Relaxed structures from a DFT study of CH3CH(CH3)NCHCH3 adsorbed on Al/Ni-terminated NiAl(110)

They can include metastable forms and reference structures, such as a clean host or a free molecule. Learned potentials proposed many of the starting structures, and made any amorphous part.

A slab (Al32C5H11NNi32), relaxed in rev-vdW-DF2 with the first 32 atoms held:
81
Lattice="9.9787 0 0 -3.3262 9.408 0 0 0 25" pbc="T T F"
Ni 0 0 6
Al 2.495 0 6
Ni 4.989 0 6
Al 7.484 0 6
Al -0.832 2.352 6
Ni 1.663 2.352 6
Al 4.158 2.352 6
Ni 6.652 2.352 6
Ni -1.663 4.704 6
Al 0.832 4.704 6
Ni 3.326 4.704 6
Al 5.821 4.704 6
Al -2.495 7.056 6
Ni 0 7.056 6
Al 2.495 7.056 6
Ni 4.989 7.056 6
Al 0.832 1.176 8.037
Ni 3.326 1.176 8.037
Al 5.821 1.176 8.037
Ni 8.316 1.176 8.037
Ni 0 3.528 8.037
Al 2.495 3.528 8.037
Ni 4.989 3.528 8.037
Al 7.484 3.528 8.037
Al -0.832 5.88 8.037
Ni 1.663 5.88 8.037
Al 4.158 5.88 8.037
Ni 6.653 5.88 8.037
Ni -1.663 8.232 8.037
Al 0.832 8.232 8.037
Ni 3.326 8.232 8.037
Al 5.821 8.232 8.037
Al 4.163 2.345 10.038
Ni 6.654 2.336 10.028
Al -0.823 2.353 10.032
Ni 1.678 2.377 10.013
Al 0.838 4.717 10.045
Ni 3.325 4.701 10.023
Ni 8.31 4.703 10.027
Al 2.497 7.051 10.047
Ni 1.667 9.401 10.029
Al 2.49 0.004 10.072
Al 5.821 4.69 10.058
Al -2.493 7.054 10.089
Ni -0.019 7.077 10.063
Ni 5.031 7.059 10.1
Al 4.15 9.398 10.054
Ni 6.636 9.376 10.083
Ni 8.331 1.184 11.946
Ni 3.357 1.211 11.976
Ni 0.017 3.538 11.96
Ni 4.975 3.474 11.969
Ni 6.735 5.786 12.049
Ni 1.674 5.883 11.99
Ni 3.317 8.202 11.982
Al 0.859 1.236 12.067
Al 7.498 3.485 12.134
Al -0.795 5.839 12.121
Al 4.169 5.848 12.116
Ni -1.627 8.236 12.057
Al 5.84 1.153 12.174
Al 2.505 3.537 12.178
Al 0.838 8.241 12.167
Al 5.77 8.272 12.267
N 7.058 7.974 13.663
C 7.105 6.513 13.915
H 0.866 0.471 14.35
H -1.865 6.258 14.307
H 5.078 6.312 14.737
C -2.701 8.899 14.82
H 6.093 4.861 14.891
C 6.106 5.96 14.934
H -0.597 8.394 15.026
H 5.169 9.404 15.021
C -1.489 8.515 15.66
C 6.023 9.14 15.665
H 6.369 6.252 15.967
H -1.653 7.58 16.216
H 9.529 0.576 16.349
H 5.747 8.268 16.27
H -1.281 9.308 16.394

A slab (Al32C5H11NNi32), relaxed in rev-vdW-DF2 with the first 32 atoms held:
81
Lattice="9.9787 0 0 -3.3262 9.408 0 0 0 25" pbc="T T F"
Ni 0 0 6
Al 2.495 0 6
Ni 4.989 0 6
Al 7.484 0 6
Al -0.832 2.352 6
Ni 1.663 2.352 6
Al 4.158 2.352 6
Ni 6.652 2.352 6
Ni -1.663 4.704 6
Al 0.832 4.704 6
Ni 3.326 4.704 6
Al 5.821 4.704 6
Al -2.495 7.056 6
Ni 0 7.056 6
Al 2.495 7.056 6
Ni 4.989 7.056 6
Al 0.832 1.176 8.037
Ni 3.326 1.176 8.037
Al 5.821 1.176 8.037
Ni 8.316 1.176 8.037
Ni 0 3.528 8.037
Al 2.495 3.528 8.037
Ni 4.989 3.528 8.037
Al 7.484 3.528 8.037
Al -0.832 5.88 8.037
Ni 1.663 5.88 8.037
Al 4.158 5.88 8.037
Ni 6.653 5.88 8.037
Ni -1.663 8.232 8.037
Al 0.832 8.232 8.037
Ni 3.326 8.232 8.037
Al 5.821 8.232 8.037
Ni 0 0.002 10.023
Al 2.5 0.003 10.047
Ni 4.991 0.001 10.025
Ni 1.664 2.349 10.022
Ni 6.651 2.349 10.023
Al 9.143 2.35 10.049
Ni 3.332 4.706 10.023
Ni 4.984 7.055 10.023
Al 4.157 2.352 10.059
Ni -1.647 4.722 10.064
Al 0.834 4.704 10.061
Al 5.823 4.701 10.051
Ni -0.013 7.04 10.058
Al 2.494 7.059 10.051
Al 7.481 7.054 10.061
Al 4.159 9.406 10.06
Ni 3.324 1.173 11.984
Ni 8.318 1.175 11.982
Ni 0.001 3.517 11.965
Ni 4.989 3.529 11.982
Ni 1.669 5.882 11.967
Ni 6.647 5.874 11.97
Ni -1.663 8.246 11.957
Ni 3.327 8.229 11.983
Al 2.496 3.529 12.142
Al 7.475 3.518 12.126
Al 0.837 8.237 12.134
Al 5.824 8.229 12.148
Al 0.832 1.174 12.15
Al 5.821 1.175 12.155
Al 4.159 5.879 12.155
Al -0.832 5.881 12.391
H -0.037 3.992 14.252
H -1.708 7.676 14.436
N -0.841 5.863 14.46
C -0.268 4.66 15.113
H 1.739 5.474 15.086
C -1.303 6.882 15.09
H 7.757 3.759 15.413
C 1.068 4.956 15.789
C -1.285 3.911 15.971
H 1.546 4.006 16.074
H -0.878 2.918 16.216
C -1.374 7.17 16.548
H 0.965 5.573 16.693
H -0.893 8.145 16.73
H -2.433 7.297 16.828
H -1.522 4.423 16.914
H -0.918 6.415 17.192

A slab (Al32C5H11NNi32), relaxed in rev-vdW-DF2 with the first 32 atoms held:
81
Lattice="9.9787 0 0 -3.3262 9.408 0 0 0 25" pbc="T T F"
Ni 0 0 6
Al 2.495 0 6
Ni 4.989 0 6
Al 7.484 0 6
Al -0.832 2.352 6
Ni 1.663 2.352 6
Al 4.158 2.352 6
Ni 6.652 2.352 6
Ni -1.663 4.704 6
Al 0.832 4.704 6
Ni 3.326 4.704 6
Al 5.821 4.704 6
Al -2.495 7.056 6
Ni 0 7.056 6
Al 2.495 7.056 6
Ni 4.989 7.056 6
Al 0.832 1.176 8.037
Ni 3.326 1.176 8.037
Al 5.821 1.176 8.037
Ni 8.316 1.176 8.037
Ni 0 3.528 8.037
Al 2.495 3.528 8.037
Ni 4.989 3.528 8.037
Al 7.484 3.528 8.037
Al -0.832 5.88 8.037
Ni 1.663 5.88 8.037
Al 4.158 5.88 8.037
Ni 6.653 5.88 8.037
Ni -1.663 8.232 8.037
Al 0.832 8.232 8.037
Ni 3.326 8.232 8.037
Al 5.821 8.232 8.037
Al 7.48 0.001 10.032
Ni 1.643 2.374 10.031
Al 9.121 2.359 10.047
Ni 3.325 4.708 10.015
Al 5.822 4.704 10.046
Ni 8.309 4.707 10.043
Ni 5.007 7.04 10.01
Al -2.494 7.054 10.046
Al 2.491 7.059 10.031
Ni 6.647 9.405 10.01
Al 2.497 0.032 10.095
Ni 4.979 0.003 10.106
Al 4.134 2.343 10.078
Ni 6.616 2.343 10.054
Al 0.814 4.729 10.051
Ni -0.002 7.097 10.057
Ni 3.403 8.171 11.893
Ni 8.265 1.176 11.967
Ni -0.052 3.561 11.969
Ni 4.985 3.562 11.958
Ni 1.643 5.942 11.972
Ni 6.648 5.881 11.98
Ni -1.699 8.215 11.964
Al 0.728 1.2 12.115
Ni 3.117 1.364 12.078
Al 2.427 3.634 12.138
Al 5.788 1.136 12.23
Al 7.451 3.525 12.18
Al -0.844 5.904 12.178
Al 4.155 5.874 12.157
Al 5.824 8.235 12.152
Al 0.841 8.288 12.264
N 4.814 0.133 13.691
C 3.691 1.057 13.977
H 3.238 8.623 14.288
H 4.084 2.007 14.377
H -1.099 8.961 14.61
C 2.345 9.023 14.818
C 2.612 0.539 14.921
H 1.761 1.237 14.947
H 1.387 7.068 14.883
H 6.634 1.539 15.162
C 1.728 7.851 15.58
C 6.14 0.737 15.736
H 2.99 0.456 15.957
H 2.49 7.4 16.234
H 0.879 8.152 16.208
H 5.305 1.181 16.3
H 6.866 0.346 16.463

A slab (Al32C5H11NNi32), relaxed in rev-vdW-DF2 with the first 32 atoms held:
81
Lattice="9.9787 0 0 -3.3262 9.408 0 0 0 25" pbc="T T F"
Ni 0 0 6
Al 2.495 0 6
Ni 4.989 0 6
Al 7.484 0 6
Al -0.832 2.352 6
Ni 1.663 2.352 6
Al 4.158 2.352 6
Ni 6.652 2.352 6
Ni -1.663 4.704 6
Al 0.832 4.704 6
Ni 3.326 4.704 6
Al 5.821 4.704 6
Al -2.495 7.056 6
Ni 0 7.056 6
Al 2.495 7.056 6
Ni 4.989 7.056 6
Al 0.832 1.176 8.037
Ni 3.326 1.176 8.037
Al 5.821 1.176 8.037
Ni 8.316 1.176 8.037
Ni 0 3.528 8.037
Al 2.495 3.528 8.037
Ni 4.989 3.528 8.037
Al 7.484 3.528 8.037
Al -0.832 5.88 8.037
Ni 1.663 5.88 8.037
Al 4.158 5.88 8.037
Ni 6.653 5.88 8.037
Ni -1.663 8.232 8.037
Al 0.832 8.232 8.037
Ni 3.326 8.232 8.037
Al 5.821 8.232 8.037
Ni 0.005 0.003 10.025
Ni 1.659 2.35 10.027
Ni 3.323 4.702 10.021
Ni 8.314 4.702 10.025
Ni -0.003 7.055 10.023
Al 2.492 7.056 10.049
Ni 4.991 7.056 10.019
Al 2.5 0.002 10.058
Ni 5.009 0.022 10.059
Al 7.488 0.004 10.057
Al 4.154 2.349 10.056
Ni 6.635 2.335 10.054
Al 9.143 2.352 10.056
Al 0.829 4.703 10.059
Al 5.821 4.703 10.053
Al -2.495 7.057 10.059
Ni 3.344 1.187 11.985
Ni 8.304 1.17 11.979
Ni -0.003 3.524 11.984
Ni 4.981 3.509 11.969
Ni 1.663 5.884 11.978
Ni 6.649 5.877 11.98
Ni -1.665 8.235 11.983
Ni 3.324 8.243 11.96
Al 2.488 3.529 12.145
Al 7.489 3.529 12.129
Al 4.156 5.882 12.125
Al 0.819 8.232 12.116
Al 5.823 8.231 12.138
Al 0.832 1.175 12.153
Al -0.833 5.88 12.156
Al 5.822 1.192 12.517
H 3.145 8.467 14.122
H 4.811 3.432 14.328
N 5.916 1.003 14.595
C 2.996 9.047 15.061
H 8.419 0.175 15.171
C 5.3 3.283 15.306
H 6.191 3.937 15.32
H 0.935 8.388 15.274
C 5.701 1.875 15.518
C 1.877 8.368 15.843
C 4.335 9.075 15.787
H 2.142 7.316 16.022
H 4.675 8.045 15.968
H 4.635 3.617 16.117
H 5.836 1.562 16.565
H 7.594 0.179 16.76
H 1.705 8.85 16.818

A slab (Al32C5H11NNi32), relaxed in rev-vdW-DF2 with the first 32 atoms held:
81
Lattice="9.9787 0 0 -3.3262 9.408 0 0 0 25" pbc="T T F"
Ni 0 0 6
Al 2.495 0 6
Ni 4.989 0 6
Al 7.484 0 6
Al -0.832 2.352 6
Ni 1.663 2.352 6
Al 4.158 2.352 6
Ni 6.652 2.352 6
Ni -1.663 4.704 6
Al 0.832 4.704 6
Ni 3.326 4.704 6
Al 5.821 4.704 6
Al -2.495 7.056 6
Ni 0 7.056 6
Al 2.495 7.056 6
Ni 4.989 7.056 6
Al 0.832 1.176 8.037
Ni 3.326 1.176 8.037
Al 5.821 1.176 8.037
Ni 8.316 1.176 8.037
Ni 0 3.528 8.037
Al 2.495 3.528 8.037
Ni 4.989 3.528 8.037
Al 7.484 3.528 8.037
Al -0.832 5.88 8.037
Ni 1.663 5.88 8.037
Al 4.158 5.88 8.037
Ni 6.653 5.88 8.037
Ni -1.663 8.232 8.037
Al 0.832 8.232 8.037
Ni 3.326 8.232 8.037
Al 5.821 8.232 8.037
Ni 0.003 0.004 10.011
Al 2.504 0.02 10.021
Al 4.15 2.34 10.031
Ni 1.67 2.352 10.015
Al 9.141 2.353 10.049
Al 0.841 4.715 10.036
Ni 3.327 4.699 10.015
Al 2.497 7.051 10.044
Ni 1.663 9.396 10.023
Al 4.146 9.395 10.031
Ni 6.645 2.361 10.064
Ni -1.654 4.704 10.128
Al 5.842 4.71 10.121
Ni 5.01 7.035 10.055
Al -2.488 7.052 10.068
Ni -0.019 7.06 10.066
Ni 8.287 1.135 11.938
Ni 0.047 3.537 11.914
Ni -1.638 8.357 11.925
Ni 3.31 1.179 11.975
Ni 4.905 3.449 11.95
Ni 1.671 5.892 11.974
Ni 3.303 8.219 11.972
Al 0.805 1.21 12.149
Al 4.146 5.863 12.141
Ni 6.618 6.041 12.074
Al 5.784 8.29 12.109
Al 5.798 1.144 12.161
Al 7.463 3.443 12.238
Al 2.481 3.534 12.169
Al -0.792 5.87 12.243
Al 0.828 8.242 12.163
N 7.868 5.744 13.658
C 7.563 4.349 14.076
H -2.108 7.761 14.136
H 6.546 4.316 14.506
H -0.391 3.808 14.706
C -2.125 6.81 14.715
H 5.684 6.817 14.919
C 8.544 3.679 15.041
H 0.045 6.73 14.978
H 8.346 2.595 15.072
C -0.867 6.82 15.59
C 6.583 6.799 15.556
H 8.461 4.059 16.073
H -0.814 7.778 16.132
H 6.531 5.906 16.198
H 6.56 7.684 16.209
H -0.862 6.012 16.331
